Relaxed structures from a DFT study of Mg on Si's site at the 90° Shockley partial in Si (Fd-3m)

They can include metastable forms and reference structures, such as a clean host or a free molecule. Learned potentials proposed many of the starting structures, and made any amorphous part.

The defect in the dipole's cell (MgSi575, charge -1, net moment 1 μB), relaxed in r2SCAN:
576
Lattice="18.8602 -18.9094 0.0129 21.0645 18.9094 -0.0214 0 0 15.3992" pbc="T T T"
Si 19.639 -16.153 0.021
Si 21.827 -15.355 0.021
Si 15.07 -13.001 0.016
Si 21.734 -13 0.014
Si 17.291 -12.205 0.018
Si 23.916 -12.176 0.011
Si 10.551 -9.868 0.019
Si 17.262 -9.839 0.013
Si 23.885 -9.84 0.006
Si 19.488 -9.054 0.011
Si 19.521 -6.693 0.011
Si 28.297 -5.993 0.012
Si 8.258 -5.884 0.011
Si 15.071 -5.896 0.005
Si 21.749 -5.903 0.006
Si 28.338 -3.676 0.008
Si 34.767 -3.59 0
Si 8.185 -3.511 0
Si 15.169 -3.53 0.004
Si 21.859 -3.543 0.007
Si 3.677 -2.758 0.023
Si 17.443 -2.756 0.004
Si 24.097 -2.758 -0.004
Si 17.744 -0.406 0.012
Si 1.087 0.395 0.036
Si 19.985 0.397 -0.005
Si 20.265 2.748 0.005
Si 34.002 2.701 0.017
Si 7.343 2.79 0.002
Si 13.747 2.895 0.016
Si 29.355 3.413 0.014
Si 22.518 3.54 0.005
Si 36.215 3.542 0.004
Si 15.956 3.607 0.006
Si 29.371 5.818 0.021
Si 16.016 5.943 0.008
Si 22.621 5.9 0.004
Si 31.615 6.64 0.004
Si 18.226 6.715 0.003
Si 24.867 6.673 0.007
Si 24.894 9.042 0.004
Si 18.244 9.062 0.005
Si 13.844 9.84 0.024
Si 27.128 9.828 0.015
Si 20.453 9.853 0
Si 20.416 12.209 -0.001
Si 27.102 12.204 0.003
Si 15.997 12.976 -0.004
Si 22.626 12.996 -0.002
Si 22.532 15.355 -0.003
Si 18.08 16.144 -0.003
Si 30.49 -2.911 0.061
Si 3.352 -0.398 0.085
Si 7.634 0.427 0.073
Si 13.809 12.176 0.053
Si 13.351 0.614 0.262
Mg 31.092 -0.495 0.552
Si 11.138 0.617 1.255
Si 11.72 -3.425 1.806
Si 10.581 2.868 1.759
Si 16.321 -16.145 1.944
Si 18.523 -15.346 1.946
Si 18.424 -12.989 1.94
Si 25.026 -12.961 1.922
Si 13.901 -12.254 1.942
Si 20.63 -12.2 1.937
Si 13.895 -9.862 1.932
Si 20.597 -9.843 1.933
Si 27.188 -9.819 1.904
Si 16.134 -9.062 1.94
Si 29.406 -9.089 1.925
Si 9.432 -9.042 1.944
Si 22.805 -9.045 1.933
Si 29.4 -6.769 1.927
Si 16.168 -6.685 1.941
Si 22.834 -6.694 1.931
Si 9.435 -6.638 1.931
Si 18.414 -5.907 1.936
Si 25.049 -5.915 1.921
Si 11.687 -5.824 1.87
Si 25.147 -3.561 1.926
Si 18.52 -3.543 1.938
Si 20.772 -2.753 1.927
Si 27.37 -2.811 1.939
Si 33.709 -2.829 1.95
Si 14.057 -2.701 1.907
Si 27.717 -0.459 1.884
Si 33.374 -0.515 1.892
Si 21.058 -0.401 1.91
Si 23.336 0.381 1.86
Si 37.703 0.403 1.917
Si 23.633 2.733 1.916
Si 4.078 2.76 1.935
Si 16.97 2.756 1.934
Si 32.751 3.384 1.943
Si 19.196 3.548 1.931
Si 25.93 3.477 1.91
Si 6.23 3.606 1.906
Si 12.715 3.732 1.92
Si 32.727 5.799 1.93
Si 19.298 5.904 1.927
Si 25.996 5.858 1.919
Si 12.736 6.039 1.928
Si 14.95 6.744 1.932
Si 21.523 6.698 1.926
Si 8.344 6.768 1.861
Si 28.268 9.026 1.937
Si 14.95 9.072 1.94
Si 21.554 9.058 1.926
Si 23.78 9.845 1.925
Si 17.147 9.859 1.927
Si 17.104 12.205 1.924
Si 23.753 12.211 1.925
Si 19.3 12.995 1.924
Si 25.977 13.009 1.927
Si 19.198 15.347 1.918
Si 21.388 16.145 1.918
Si 21.076 18.504 1.926
Si 31.582 -5.96 2.013
Si 31.522 -3.624 2.022
Si 4.832 -3.534 1.951
Si 7.056 -2.707 1.957
Si 14.531 -0.373 2.007
Si 4.483 0.414 2.004
Si 16.749 0.402 1.958
Si 30.41 2.652 2.023
Si 28.257 6.626 1.956
Si 6.796 -0.34 2.108
Si 29.831 0.399 2.582
Si 11.237 -0.342 3.462
Si 9.472 3.683 3.695
Si 26.091 -9.069 3.837
Si 12.777 -9.031 3.848
Si 26.094 -6.741 3.848
Si 12.792 -6.631 3.825
Si 21.848 -3.551 3.849
Si 24.075 -2.765 3.843
Si 10.659 -2.648 3.754
Si 24.315 -0.413 3.819
Si 36.645 -0.404 3.841
Si 26.55 0.341 3.757
Si 1.101 0.404 3.85
Si 34.385 0.375 3.787
Si 13.688 2.783 3.825
Si 22.528 3.537 3.838
Si 36.228 3.546 3.846
Si 22.631 5.902 3.844
Si 9.453 6.007 3.763
Si 18.208 6.693 3.85
Si 24.879 6.679 3.838
Si 18.233 9.045 3.847
Si 24.91 9.057 3.843
Si 20.443 9.841 3.85
Si 20.407 12.198 3.847
Si 27.145 12.252 3.846
Si 22.616 12.986 3.847
Si 22.514 15.344 3.842
Si 18.096 16.145 3.846
Si 19.648 -16.146 3.872
Si 21.834 -15.344 3.871
Si 15.075 -13.001 3.863
Si 21.736 -12.993 3.863
Si 17.296 -12.208 3.864
Si 23.928 -12.195 3.857
Si 10.548 -9.87 3.866
Si 23.892 -9.852 3.854
Si 17.266 -9.845 3.86
Si 19.489 -9.059 3.858
Si 19.521 -6.7 3.856
Si 28.309 -6.037 3.851
Si 15.054 -5.87 3.863
Si 21.744 -5.906 3.854
Si 8.321 -5.804 3.865
Si 28.328 -3.728 3.864
Si 34.795 -3.606 3.872
Si 15.128 -3.493 3.868
Si 8.31 -3.389 3.855
Si 3.651 -2.765 3.865
Si 17.421 -2.743 3.863
Si 3.335 -0.404 3.871
Si 17.725 -0.394 3.917
Si 13.433 0.426 3.9
Si 19.996 0.396 3.864
Si 20.276 2.748 3.851
Si 27.002 2.679 3.869
Si 34.011 2.724 3.853
Si 7.299 2.891 3.857
Si 15.904 3.556 3.854
Si 29.359 5.827 3.917
Si 15.994 5.908 3.855
Si 31.611 6.637 3.859
Si 11.645 6.774 3.85
Si 11.639 9.092 3.855
Si 13.854 9.826 3.871
Si 27.15 9.86 3.852
Si 13.831 12.15 3.891
Si 16.012 12.963 3.864
Si 30.454 -2.84 4.008
Si 29.332 3.422 3.965
Si 7.709 0.602 4.123
Si 29.871 -0.623 4.681
Si 9.912 0.608 5.124
Si 27.646 -0.624 5.572
Si 10.449 2.851 5.627
Si 11.709 -3.434 5.739
Si 8.36 6.748 5.712
Si 16.313 -16.151 5.799
Si 18.517 -15.354 5.799
Si 18.418 -12.996 5.793
Si 25.026 -12.945 5.795
Si 13.944 -12.204 5.788
Si 20.626 -12.207 5.79
Si 20.588 -9.853 5.786
Si 13.916 -9.829 5.773
Si 27.196 -9.828 5.757
Si 22.795 -9.062 5.779
Si 29.402 -9.064 5.79
Si 9.428 -9.047 5.791
Si 16.151 -9.047 5.783
Si 16.18 -6.68 5.778
Si 22.813 -6.717 5.78
Si 29.399 -6.742 5.797
Si 9.432 -6.646 5.787
Si 25.022 -5.95 5.773
Si 31.602 -5.994 5.831
Si 18.424 -5.905 5.78
Si 11.68 -5.832 5.764
Si 25.076 -3.617 5.778
Si 4.816 -3.549 5.78
Si 18.53 -3.546 5.777
Si 27.283 -2.911 5.771
Si 20.779 -2.752 5.775
Si 33.706 -2.792 5.789
Si 7.026 -2.709 5.771
Si 14.017 -2.695 5.817
Si 21.061 -0.401 5.782
Si 33.442 -0.426 5.751
Si 4.323 0.407 5.822
Si 16.592 0.406 5.841
Si 23.299 0.401 5.757
Si 37.751 0.404 5.75
Si 16.957 2.748 5.78
Si 4.083 2.772 5.783
Si 23.601 2.75 5.774
Si 19.192 3.54 5.772
Si 25.878 3.519 5.766
Si 32.868 3.516 5.799
Si 6.24 3.629 5.8
Si 12.662 3.584 5.753
Si 12.706 5.928 5.759
Si 19.296 5.9 5.773
Si 25.973 5.888 5.774
Si 32.787 5.887 5.782
Si 14.918 6.698 5.78
Si 21.524 6.688 5.769
Si 28.226 6.67 5.806
Si 14.936 9.038 5.791
Si 21.554 9.049 5.771
Si 28.255 9.054 5.786
Si 17.143 9.82 5.776
Si 23.78 9.833 5.769
Si 17.116 12.162 5.772
Si 23.748 12.199 5.767
Si 19.304 12.987 5.774
Si 25.968 12.997 5.768
Si 19.21 15.343 5.769
Si 21.401 16.145 5.772
Si 21.138 18.512 5.769
Si 31.574 -3.669 5.874
Si 6.531 -0.374 5.882
Si 14.269 -0.334 5.945
Si 30.643 2.685 5.884
Si 31.264 0.387 6.223
Si 9.816 -0.373 7.309
Si 26.713 0.336 7.546
Si 10.408 -2.681 7.597
Si 24.414 -0.408 7.641
Si 34.523 0.364 7.648
Si 9.468 3.675 7.587
Si 9.445 5.997 7.639
Si 19.652 -16.148 7.724
Si 21.837 -15.347 7.722
Si 15.074 -12.997 7.719
Si 21.744 -12.99 7.714
Si 17.295 -12.202 7.719
Si 23.927 -12.161 7.711
Si 10.547 -9.864 7.719
Si 17.262 -9.837 7.713
Si 23.901 -9.82 7.706
Si 12.784 -9.052 7.699
Si 19.487 -9.053 7.711
Si 26.108 -9.038 7.683
Si 12.813 -6.666 7.676
Si 19.516 -6.693 7.71
Si 26.128 -6.699 7.697
Si 8.257 -5.882 7.71
Si 15.068 -5.896 7.705
Si 21.743 -5.904 7.706
Si 28.342 -5.933 7.718
Si 28.386 -3.587 7.726
Si 34.807 -3.63 7.691
Si 8.184 -3.509 7.699
Si 15.167 -3.529 7.703
Si 21.844 -3.544 7.706
Si 3.679 -2.759 7.723
Si 17.44 -2.755 7.702
Si 24.075 -2.755 7.697
Si 17.74 -0.406 7.71
Si 36.737 -0.409 7.684
Si 1.116 0.401 7.746
Si 19.979 0.399 7.691
Si 20.26 2.749 7.703
Si 27.015 2.693 7.661
Si 34.021 2.703 7.727
Si 7.343 2.79 7.701
Si 13.748 2.893 7.714
Si 29.329 3.435 7.732
Si 22.51 3.542 7.7
Si 36.23 3.548 7.713
Si 15.958 3.602 7.703
Si 29.357 5.834 7.716
Si 16.019 5.937 7.703
Si 22.616 5.902 7.701
Si 31.608 6.645 7.704
Si 11.649 6.739 7.679
Si 18.229 6.711 7.701
Si 24.862 6.675 7.702
Si 24.89 9.044 7.701
Si 11.645 9.061 7.686
Si 18.247 9.058 7.704
Si 13.85 9.826 7.717
Si 20.456 9.848 7.698
Si 27.122 9.839 7.709
Si 13.825 12.159 7.745
Si 20.421 12.203 7.698
Si 27.098 12.212 7.699
Si 16.02 12.944 7.691
Si 22.63 12.992 7.697
Si 22.535 15.351 7.697
Si 18.105 16.134 7.695
Si 30.603 -2.85 7.841
Si 3.37 -0.397 7.789
Si 7.632 0.427 7.772
Si 13.353 0.611 7.962
Si 31.157 -0.609 8.38
Si 11.139 0.615 8.954
Si 33.349 -0.605 9.413
Si 11.72 -3.422 9.506
Si 10.582 2.866 9.458
Si 16.333 -16.147 9.648
Si 18.532 -15.345 9.647
Si 18.427 -12.989 9.64
Si 25.027 -12.961 9.622
Si 13.896 -12.257 9.641
Si 20.633 -12.198 9.637
Si 13.892 -9.864 9.631
Si 20.598 -9.843 9.632
Si 27.188 -9.822 9.603
Si 16.131 -9.063 9.64
Si 29.406 -9.099 9.621
Si 9.43 -9.036 9.643
Si 22.805 -9.044 9.632
Si 29.4 -6.781 9.627
Si 16.164 -6.687 9.641
Si 22.831 -6.694 9.629
Si 9.434 -6.634 9.631
Si 18.41 -5.908 9.636
Si 25.046 -5.912 9.621
Si 11.687 -5.821 9.57
Si 25.132 -3.561 9.621
Si 18.513 -3.544 9.639
Si 33.748 -2.9 9.638
Si 20.762 -2.752 9.628
Si 27.348 -2.791 9.647
Si 14.058 -2.699 9.608
Si 21.037 -0.399 9.616
Si 27.575 -0.433 9.559
Si 23.302 0.391 9.57
Si 37.735 0.404 9.624
Si 23.617 2.741 9.615
Si 4.081 2.759 9.637
Si 16.97 2.757 9.636
Si 32.73 3.378 9.638
Si 19.197 3.547 9.633
Si 25.91 3.491 9.611
Si 6.232 3.606 9.606
Si 12.716 3.728 9.619
Si 32.719 5.796 9.625
Si 19.298 5.904 9.63
Si 25.987 5.87 9.618
Si 12.739 6.035 9.626
Si 14.955 6.733 9.627
Si 21.523 6.696 9.628
Si 28.243 6.653 9.645
Si 8.345 6.765 9.56
Si 28.261 9.045 9.629
Si 14.958 9.058 9.634
Si 21.554 9.057 9.628
Si 23.78 9.843 9.627
Si 17.153 9.851 9.629
Si 17.114 12.195 9.631
Si 23.753 12.209 9.627
Si 19.308 12.988 9.624
Si 25.976 13.009 9.629
Si 19.207 15.338 9.623
Si 21.394 16.141 9.621
Si 21.1 18.502 9.629
Si 31.594 -6.018 9.708
Si 4.831 -3.535 9.653
Si 7.057 -2.707 9.659
Si 14.534 -0.372 9.709
Si 4.489 0.413 9.711
Si 16.753 0.402 9.662
Si 30.372 2.644 9.713
Si 31.573 -3.695 9.771
Si 6.799 -0.34 9.811
Si 29.762 0.335 9.965
Si 11.237 -0.342 11.163
Si 34.3 0.336 11.411
Si 9.472 3.68 11.394
Si 26.088 -9.073 11.535
Si 12.777 -9.029 11.547
Si 26.09 -6.746 11.544
Si 12.792 -6.63 11.525
Si 28.304 -6.043 11.545
Si 21.843 -3.55 11.546
Si 24.067 -2.76 11.541
Si 10.659 -2.648 11.454
Si 24.297 -0.404 11.522
Si 36.596 -0.414 11.489
Si 26.517 0.361 11.478
Si 33.992 2.7 11.534
Si 13.689 2.784 11.527
Si 22.528 3.538 11.547
Si 36.213 3.531 11.537
Si 22.631 5.903 11.549
Si 9.453 6.004 11.461
Si 24.879 6.681 11.545
Si 11.645 6.768 11.547
Si 24.91 9.058 11.547
Si 27.145 12.252 11.549
Si 22.616 12.985 11.55
Si 22.514 15.342 11.547
Si 18.099 16.143 11.545
Si 19.65 -16.148 11.574
Si 21.835 -15.345 11.572
Si 15.067 -13.011 11.56
Si 21.735 -12.995 11.563
Si 17.29 -12.214 11.562
Si 23.927 -12.197 11.556
Si 10.548 -9.869 11.563
Si 23.889 -9.855 11.553
Si 17.263 -9.849 11.559
Si 19.487 -9.062 11.556
Si 19.519 -6.702 11.554
Si 15.054 -5.869 11.564
Si 21.741 -5.906 11.552
Si 8.322 -5.804 11.566
Si 28.327 -3.735 11.55
Si 34.8 -3.604 11.6
Si 15.128 -3.492 11.57
Si 8.31 -3.389 11.556
Si 3.652 -2.767 11.569
Si 17.421 -2.742 11.567
Si 3.335 -0.406 11.577
Si 17.727 -0.393 11.625
Si 1.101 0.401 11.56
Si 13.434 0.426 11.601
Si 19.999 0.396 11.579
Si 20.276 2.749 11.556
Si 26.985 2.698 11.566
Si 7.3 2.889 11.557
Si 29.306 3.474 11.632
Si 15.905 3.556 11.556
Si 15.994 5.909 11.558
Si 29.345 5.853 11.592
Si 31.609 6.639 11.556
Si 18.209 6.694 11.554
Si 18.233 9.046 11.554
Si 11.64 9.086 11.552
Si 13.861 9.801 11.564
Si 20.443 9.84 11.554
Si 27.15 9.86 11.555
Si 13.844 12.117 11.59
Si 20.407 12.197 11.553
Si 16.013 12.961 11.565
Si 30.466 -2.878 11.698
Si 7.711 0.6 11.826
Si 29.9 -0.617 12.135
Si 9.913 0.608 12.826
Si 27.721 -0.635 13.206
Si 10.45 2.852 13.328
Si 11.71 -3.435 13.44
Si 33.381 -0.402 13.413
Si 37.684 0.392 13.43
Si 8.357 6.742 13.41
Si 16.298 -16.157 13.49
Si 18.506 -15.36 13.494
Si 18.412 -13.001 13.491
Si 25.023 -12.949 13.494
Si 13.946 -12.198 13.483
Si 20.62 -12.212 13.488
Si 20.584 -9.856 13.484
Si 13.92 -9.825 13.47
Si 27.191 -9.836 13.454
Si 22.791 -9.066 13.477
Si 29.397 -9.073 13.485
Si 9.43 -9.049 13.491
Si 16.153 -9.044 13.482
Si 29.391 -6.755 13.491
Si 16.183 -6.678 13.478
Si 22.811 -6.719 13.476
Si 9.434 -6.648 13.487
Si 25.019 -5.952 13.468
Si 31.602 -6.026 13.51
Si 18.427 -5.904 13.48
Si 11.681 -5.832 13.464
Si 4.817 -3.552 13.483
Si 25.081 -3.616 13.464
Si 18.535 -3.545 13.479
Si 27.287 -2.914 13.458
Si 20.786 -2.751 13.479
Si 33.655 -2.776 13.487
Si 7.027 -2.71 13.473
Si 14.018 -2.695 13.518
Si 21.079 -0.402 13.495
Si 4.323 0.406 13.526
Si 16.591 0.408 13.546
Si 23.326 0.397 13.482
Si 23.61 2.749 13.48
Si 30.628 2.741 13.495
Si 4.081 2.769 13.484
Si 16.957 2.751 13.484
Si 19.193 3.541 13.477
Si 25.885 3.518 13.48
Si 32.861 3.522 13.481
Si 6.238 3.626 13.5
Si 12.662 3.586 13.453
Si 12.705 5.931 13.461
Si 19.296 5.901 13.477
Si 25.978 5.887 13.48
Si 32.794 5.89 13.477
Si 14.917 6.701 13.484
Si 21.525 6.689 13.474
Si 28.233 6.663 13.51
Si 14.933 9.041 13.499
Si 21.554 9.05 13.475
Si 28.258 9.048 13.488
Si 17.138 9.829 13.48
Si 23.78 9.833 13.474
Si 17.106 12.174 13.485
Si 23.748 12.198 13.471
Si 19.296 12.993 13.476
Si 25.969 12.993 13.472
Si 19.202 15.35 13.477
Si 21.394 16.146 13.474
Si 21.094 18.509 13.459
Si 31.548 -3.718 13.574
Si 6.531 -0.375 13.585
Si 14.268 -0.333 13.647
Si 31.215 0.484 13.633
Si 9.817 -0.374 15.01
Si 26.84 0.312 15.244
Si 10.408 -2.682 15.297
Si 24.495 -0.419 15.346
Si 9.467 3.677 15.287
Si 9.444 5.999 15.339
Si 12.786 -9.052 15.398
Si 26.087 -9.069 15.381
Si 12.815 -6.667 15.375
Si 26.096 -6.741 15.393
Si 36.669 -0.405 15.38
Si 34.428 0.353 15.373
Si 27.046 2.678 15.362
Si 11.647 6.744 15.38
Si 11.642 9.067 15.387
